Relaxed crystal structures

CaMnSe2 (R-3m), relaxed in r2SCAN:
{"group": "R-3m", "cell": {"a": 4.033, "c": 19.627}, "sites": [["Ca", "3a", 0, 0, 0], ["Mn", "3b", 0, 0, 0.5], ["Se", "6c", 0, 0, 0.2426]]}

MgMnTe2 (R-3m), relaxed in r2SCAN:
{"group": "R-3m", "cell": {"a": 4.175, "c": 20.459}, "sites": [["Mg", "3a", 0, 0, 0], ["Mn", "3b", 0, 0, 0.5], ["Te", "6c", 0, 0, 0.2485]]}

CaMnTe2 (R-3m), relaxed in r2SCAN:
{"group": "R-3m", "cell": {"a": 4.323, "c": 21.26}, "sites": [["Ca", "3a", 0, 0, 0], ["Mn", "3b", 0, 0, 0.5], ["Te", "6c", 0, 0, 0.242]]}

CaMnSe2 (P-4m2), relaxed in r2SCAN:
{"group": "P-4m2", "cell": {"a": 4.366, "c": 6.232}, "sites": [["Ca", "1a", 0, 0, 0], ["Mn", "1c", 0.5, 0.5, 0.5], ["Se", "2g", 0, 0.5, 0.2851]]}

MgMnSe2 (R-3m), relaxed in r2SCAN:
{"group": "R-3m", "cell": {"a": 3.865, "c": 18.921}, "sites": [["Mg", "3a", 0, 0, 0], ["Mn", "3b", 0, 0, 0.5], ["Se", "6c", 0, 0, 0.2495]]}

CaMnTe2 (P-4m2), relaxed in r2SCAN:
{"group": "P-4m2", "cell": {"a": 4.678, "c": 6.838}, "sites": [["Ca", "1a", 0, 0, 0], ["Mn", "1c", 0.5, 0.5, 0.5], ["Te", "2g", 0, 0.5, 0.2852]]}
